Relaxed structures: P42/mnm CoGa3(100) on Pm-3m SrHg(100)

2 cells of CoGa3(100) on 5 of SrHg(100), with [01-1] along [012]; the film is strained by +1.3% and −1.8% in the plane and +0.5% along its normal. The learned potential PET-MAD placed the film on the substrate, for up to three pairs of terminations. DFT then relaxed up to 6 Å on each side of the interface, with the rest of the substrate held and the rest of the film rigid, and the same atoms of each slab alone.

The interface (16 Co, 48 Ga, 15 Hg and 15 Sr atoms), relaxed in r2SCAN+rVV10:
94
Lattice="3.9486 7.8972 0 -7.8972 3.9486 0 0 0 35.84" pbc="T T F"
Hg -1.974 1.969 6.506
Hg -5.923 5.918 6.506
Hg -1.974 5.918 6.506
Hg 1.974 5.918 6.506
Hg -1.974 9.866 6.506
Sr -3.949 3.946 8.38
Sr -0.001 3.946 8.38
Sr -3.949 7.895 8.38
Sr 0 7.895 8.38
Sr 3.948 7.895 8.38
Hg -1.973 1.978 10.326
Hg -5.922 5.926 10.326
Hg -1.973 5.926 10.326
Hg 1.975 5.926 10.326
Hg -1.973 9.875 10.326
Sr -0.011 3.899 12.346
Sr -3.967 3.968 12.339
Sr 0.003 7.92 12.338
Sr -3.925 11.82 12.272
Sr -3.945 7.876 12.453
Hg 1.856 5.841 14.123
Hg -1.937 1.966 14.189
Hg -1.866 5.939 14.254
Hg -1.974 9.854 14.407
Hg -5.953 5.915 14.459
Sr 3.671 7.707 15.976
Sr -3.653 3.86 16.155
Sr -0.071 7.957 16.328
Sr 0.177 4.112 16.519
Sr -3.852 7.716 16.671
Ga -6.019 5.522 17.58
Ga -2.15 10.331 17.64
Ga -1.644 1.795 17.898
Ga -1.169 6.036 18.848
Ga 1.827 6.973 18.777
Ga -3.987 2.093 18.919
Co -4.08 9.735 18.987
Co -2.058 3.847 19.05
Ga -7.529 4.211 19.093
Ga -4.088 4.993 19.066
Ga -2.179 8.703 19.841
Ga 0.021 3.131 19.868
Ga -5.147 7.888 19.873
Co -0.014 7.701 20.132
Co -5.994 5.696 20.246
Ga -2.37 2.171 20.81
Ga -5.393 3.549 20.982
Ga 0.668 5.594 20.999
Ga -2.306 4.877 21.093
Ga -4.276 10.465 21.133
Ga 0.239 1.377 21.94
Ga -1.491 7.286 22.023
Co -0.625 9.519 22.043
Co 1.32 3.603 22.057
Ga -4.589 6.179 22.059
Ga 1.328 7.974 22.114
Ga -3.446 3.324 23.196
Ga -0.597 4.238 23.23
Ga 2.483 5.221 23.243
Ga -2.526 10.185 23.25
Co -2.633 5.625 23.256
Co 3.302 7.518 23.282
Ga -1.34 1.706 24.201
Ga -6.275 6.642 24.204
Ga -3.315 7.629 24.201
Ga -0.352 8.616 24.204
Co -2.015 3.74 25.135
Ga -7.131 4.101 25.149
Ga -4.083 5.096 25.13
Ga -1.208 6.075 25.149
Ga 1.84 7.071 25.13
Co -3.989 9.663 25.135
Co -5.977 5.751 26.33
Co -0.054 7.726 26.33
Ga -3.127 2.067 26.375
Ga -0.126 3.072 26.375
Ga -5.101 7.99 26.375
Ga -2.1 8.995 26.375
Ga -2.357 4.734 27.209
Ga -4.331 10.657 27.209
Ga -5.317 3.767 27.321
Ga 0.605 5.741 27.321
Co 1.306 3.644 28.194
Co -0.669 9.567 28.194
Ga 0.463 1.44 28.64
Ga -4.599 6.337 28.639
Ga -1.511 7.364 28.64
Ga 1.324 8.311 28.639
Co -2.563 5.372 29.299
Co 3.36 7.347 29.299
Ga -3.491 3.279 29.421
Ga -0.561 4.265 29.418
Ga 2.432 5.253 29.421
Ga -2.535 10.188 29.418

The strained slab of P42/mnm CoGa3(100) alone (16 Co and 48 Ga atoms), relaxed in r2SCAN+rVV10:
64
Lattice="3.9486 7.8972 0 -7.8972 3.9486 0 0 0 25.6" pbc="T T F"
Ga -0.3 3.515 6.875
Ga -0.953 8.682 6.96
Ga -3.416 7.848 7.095
Ga -5.756 6.763 7.163
Ga -4.017 4.949 8.127
Ga -1.37 6.183 8.164
Ga -7.058 3.917 8.297
Ga 1.875 6.919 8.279
Co -1.961 3.914 8.358
Co -4.044 9.737 8.392
Ga -3.074 1.925 8.887
Co -5.935 5.614 9.448
Ga -2.05 9.054 9.449
Ga -0.114 2.935 9.455
Co 0.016 7.672 9.452
Ga -5.179 7.997 9.476
Ga -5.132 3.625 10.429
Ga 0.525 5.544 10.366
Ga -2.304 4.594 10.479
Ga -4.298 10.508 10.509
Ga -4.51 6.209 11.337
Ga 1.409 8.235 11.306
Ga 0.568 1.235 11.389
Co 1.311 3.549 11.402
Ga -1.479 7.21 11.351
Co -0.653 9.471 11.403
Ga -3.442 3.239 12.589
Ga -0.556 4.239 12.628
Ga 2.433 5.229 12.609
Co -2.626 5.564 12.59
Co 3.28 7.536 12.582
Ga -2.542 10.145 12.611
Ga -1.331 1.675 13.547
Ga -6.266 6.611 13.55
Ga -3.306 7.598 13.547
Ga -0.343 8.585 13.55
Co -2.006 3.71 14.481
Ga -7.122 4.07 14.495
Ga -4.074 5.066 14.476
Ga -1.199 6.045 14.495
Ga 1.849 7.04 14.476
Co -3.98 9.633 14.481
Ga -3.118 2.036 15.72
Ga -0.117 3.042 15.721
Co -5.968 5.721 15.676
Co -0.045 7.695 15.676
Ga -5.092 7.959 15.72
Ga -2.091 8.965 15.721
Ga -2.348 4.704 16.555
Ga -4.322 10.626 16.555
Ga -5.309 3.736 16.667
Ga 0.614 5.711 16.667
Co 1.315 3.614 17.54
Co -0.66 9.537 17.54
Ga 0.472 1.41 17.986
Ga -4.59 6.306 17.985
Ga -1.502 7.333 17.986
Ga 1.333 8.28 17.985
Co -2.554 5.342 18.645
Co 3.369 7.316 18.645
Ga -3.482 3.248 18.767
Ga -0.552 4.234 18.764
Ga 2.441 5.222 18.767
Ga -2.527 10.157 18.764

The interface (16 Co, 48 Ga, 15 Hg and 15 Sr atoms), relaxed in r2SCAN+rVV10:
94
Lattice="3.9486 7.8972 0 -7.8972 3.9486 0 0 0 38.4" pbc="T T F"
Hg -1.974 1.969 7.413
Hg -5.923 5.918 7.413
Hg -1.974 5.918 7.413
Hg 1.974 5.918 7.413
Hg -1.974 9.866 7.413
Sr -3.949 3.946 9.287
Sr -0.001 3.946 9.287
Sr -3.949 7.895 9.287
Sr 0 7.895 9.287
Sr 3.948 7.895 9.287
Hg -1.973 1.978 11.233
Hg -5.922 5.926 11.233
Hg -1.973 5.926 11.233
Hg 1.975 5.926 11.233
Hg -1.973 9.875 11.233
Sr -0.049 0.069 13.249
Sr 0.028 3.97 13.23
Sr -0.026 7.867 13.162
Sr -3.896 3.897 13.255
Sr -3.998 7.928 13.344
Hg -2.043 5.882 15.05
Hg -2.06 10.013 14.964
Hg -5.793 5.76 15.246
Hg -2.029 1.836 15.28
Hg 2.012 6.156 15.414
Sr 0.024 3.775 16.932
Sr -0.477 8.072 16.9
Sr -7.395 3.735 17.487
Sr -3.586 4.204 17.477
Sr -4.235 7.87 17.504
Ga -2.11 1.532 18.478
Ga 1.794 6.397 18.477
Ga -0.833 10.083 19.534
Co -0.259 2.304 19.703
Ga -5.932 5.521 19.661
Co -2.269 8.246 19.717
Ga 0.911 4.31 19.844
Ga -0.189 7.249 19.793
Ga -3.12 6.227 20.435
Ga -4.171 9.362 20.456
Ga -2.102 3.495 20.574
Ga 2.888 8.174 20.667
Co -4.37 4.222 20.814
Co 1.528 6.198 21.043
Ga -6.438 3.44 21.591
Ga -1.557 8.522 21.838
Ga 0.433 2.492 21.871
Ga -0.517 5.535 21.892
Ga -3.837 2.805 22.679
Ga 2.155 4.747 22.745
Co -2.541 4.833 22.736
Ga -4.797 5.662 22.676
Co -4.47 10.769 22.744
Ga 1.146 7.713 22.761
Ga -0.852 3.698 23.947
Co -6.414 6.807 23.942
Ga -1.901 6.78 23.92
Co -0.515 8.827 23.949
Ga 0.151 0.798 23.951
Ga -2.808 9.685 23.963
Ga -2.412 1.586 24.905
Ga -3.399 4.548 24.908
Ga 2.524 6.523 24.908
Ga -4.386 7.509 24.905
Co -0.373 2.27 25.834
Ga 1.004 4.31 25.85
Ga -5.956 5.376 25.83
Ga -0.033 7.35 25.83
Co -2.348 8.193 25.834
Ga -0.971 10.233 25.85
Co -4.304 4.249 27.044
Co 1.619 6.223 27.044
Ga -2.023 3.397 27.065
Ga -2.988 6.294 27.062
Ga 2.935 8.269 27.062
Ga -3.997 9.32 27.065
Ga 0.599 2.586 27.933
Ga -1.375 8.509 27.933
Ga -6.315 3.573 28.023
Ga -0.392 5.547 28.023
Co -2.436 4.871 28.888
Co -4.41 10.794 28.888
Ga -4.707 5.608 29.142
Ga 1.216 7.583 29.142
Ga -3.805 2.917 29.154
Ga 2.117 4.891 29.154
Co 1.366 2.847 30.02
Co -0.608 8.77 30.02
Ga 0.066 0.87 30.17
Ga -0.855 3.652 30.168
Ga -1.909 6.793 30.17
Ga -2.829 9.575 30.168
Ga -2.561 1.523 31.068
Ga -4.535 7.446 31.068

The strained slab of P42/mnm CoGa3(100) alone (16 Co and 48 Ga atoms), relaxed in r2SCAN+rVV10:
64
Lattice="3.9486 7.8972 0 -7.8972 3.9486 0 0 0 25.6" pbc="T T F"
Ga -2.121 1.945 6.519
Ga -2.895 10.539 6.869
Ga -6.083 5.26 7.502
Ga -0.492 10.049 7.48
Ga 0.86 4.331 7.622
Ga -0.18 7.273 7.618
Co -0.236 2.357 7.672
Co -2.232 8.327 7.677
Ga -3.25 6.252 8.11
Ga 2.952 8.041 8.377
Ga -4.297 9.154 8.546
Ga -2.048 3.578 8.627
Co -4.38 4.246 8.775
Co 1.451 6.195 8.84
Ga -6.472 3.41 9.603
Ga 0.478 2.45 9.787
Ga -0.564 5.588 9.831
Ga -1.58 8.501 9.791
Ga -3.906 2.832 10.648
Ga -4.784 5.719 10.592
Ga 1.15 7.737 10.622
Co -2.557 4.819 10.7
Ga 2.031 4.796 10.697
Co 3.359 6.806 10.706
Ga 0.105 0.797 11.883
Ga -0.88 3.679 11.877
Co -6.453 6.808 11.878
Ga -1.93 6.771 11.871
Co -0.535 8.811 11.877
Ga -2.845 9.689 11.91
Ga -2.452 1.58 12.845
Ga -3.44 4.543 12.848
Ga 2.483 6.517 12.848
Ga -4.427 7.503 12.845
Co -0.414 2.264 13.774
Ga 0.963 4.304 13.79
Ga -5.996 5.371 13.77
Ga -0.073 7.345 13.77
Co -2.388 8.187 13.774
Ga -1.012 10.227 13.79
Ga -2.064 3.392 15.005
Co -4.344 4.244 14.984
Co 1.578 6.218 14.984
Ga -3.028 6.289 15.002
Ga 2.894 8.263 15.002
Ga -4.038 9.315 15.005
Ga 0.558 2.58 15.873
Ga -1.416 8.503 15.873
Ga -6.356 3.567 15.963
Ga -0.433 5.542 15.963
Co -2.476 4.866 16.828
Co -4.451 10.789 16.828
Ga -3.846 2.912 17.094
Ga 2.077 4.886 17.094
Ga -4.748 5.603 17.081
Ga 1.175 7.577 17.081
Co 1.325 2.841 17.96
Co -0.649 8.764 17.96
Ga 0.025 0.864 18.11
Ga -0.896 3.647 18.108
Ga -1.95 6.787 18.11
Ga -2.87 9.57 18.108
Ga -2.602 1.518 19.008
Ga -4.576 7.441 19.008

The interface (16 Co, 48 Ga, 15 Hg and 15 Sr atoms), relaxed in r2SCAN+rVV10:
94
Lattice="3.9486 7.8972 0 -7.8972 3.9486 0 0 0 38.4" pbc="T T F"
Sr -3.948 3.946 7.683
Sr 0.001 3.946 7.683
Sr -3.948 7.894 7.683
Sr 0.001 7.894 7.683
Sr -3.948 11.843 7.683
Hg -1.974 1.975 9.542
Hg -5.922 5.923 9.542
Hg -1.974 5.923 9.542
Hg 1.975 5.923 9.542
Hg -1.974 9.872 9.542
Sr -7.896 3.947 11.569
Sr -3.948 3.947 11.569
Sr 0.001 3.947 11.569
Sr -3.948 7.896 11.569
Sr 0.001 7.896 11.569
Hg 1.833 5.937 13.523
Hg -1.9 9.832 13.49
Hg -1.908 1.951 13.553
Hg -6.015 5.976 13.567
Hg -1.789 5.924 13.675
Sr -3.959 7.958 15.266
Sr -3.955 3.874 15.395
Sr -7.799 3.943 15.519
Sr 0.119 7.921 15.821
Sr -0.079 3.925 15.904
Hg -5.737 5.957 17.119
Hg -2.114 6.062 17.164
Hg -2.155 9.809 17.349
Hg 2.422 5.975 17.514
Hg -1.633 1.559 17.719
Ga -3.032 3.837 18.369
Ga -3.922 7.811 18.43
Ga -5.535 4.211 19.179
Ga 0.419 6.513 19.206
Co 0.406 1.569 19.344
Ga 1.429 3.639 19.305
Ga -0.258 9.443 19.286
Co -1.677 7.542 19.395
Ga 3.473 7.446 20.064
Ga -1.355 2.678 20.442
Ga -2.393 5.545 20.405
Co 2.196 5.504 20.543
Co -3.673 3.49 20.627
Ga -3.297 8.714 20.643
Ga -6.623 5.746 21.43
Ga 0.172 4.843 21.503
Ga -0.774 7.775 21.491
Ga -5.744 2.912 21.552
Ga -4.079 4.996 22.432
Ga 1.851 7.012 22.356
Ga -5.212 8.064 22.438
Ga -3.166 2.095 22.451
Co -1.816 4.117 22.451
Co -3.817 10.058 22.48
Ga -0.149 2.98 23.616
Ga -7.135 4.1 23.614
Ga -1.182 6.036 23.641
Co -5.755 6.12 23.61
Co 0.171 8.073 23.617
Ga -2.134 8.928 23.658
Ga -2.733 3.828 24.604
Ga -3.72 6.789 24.601
Ga 2.203 8.763 24.601
Ga -4.708 9.751 24.604
Co 0.292 1.55 25.53
Ga 1.669 3.59 25.546
Ga -5.29 4.656 25.526
Ga 0.633 6.63 25.526
Co -1.682 7.473 25.53
Ga -0.305 9.513 25.546
Co -3.638 3.529 26.74
Co 2.285 5.503 26.74
Ga -1.357 2.677 26.761
Ga -2.322 5.574 26.758
Ga 3.601 7.549 26.758
Ga -3.332 8.6 26.761
Ga -6.633 5.814 27.629
Ga -0.71 7.788 27.629
Ga -5.65 2.853 27.719
Ga 0.273 4.827 27.719
Co -1.77 4.151 28.584
Co -3.744 10.074 28.584
Ga -3.14 2.197 28.85
Ga -4.041 4.888 28.837
Ga 1.881 6.862 28.837
Ga -5.114 8.12 28.85
Co -5.866 6.075 29.716
Co 0.057 8.05 29.716
Ga -0.189 2.932 29.864
Ga -7.166 4.098 29.866
Ga -1.243 6.072 29.866
Ga -2.163 8.855 29.864
Ga -3.87 6.726 30.764
Ga 2.053 8.7 30.764
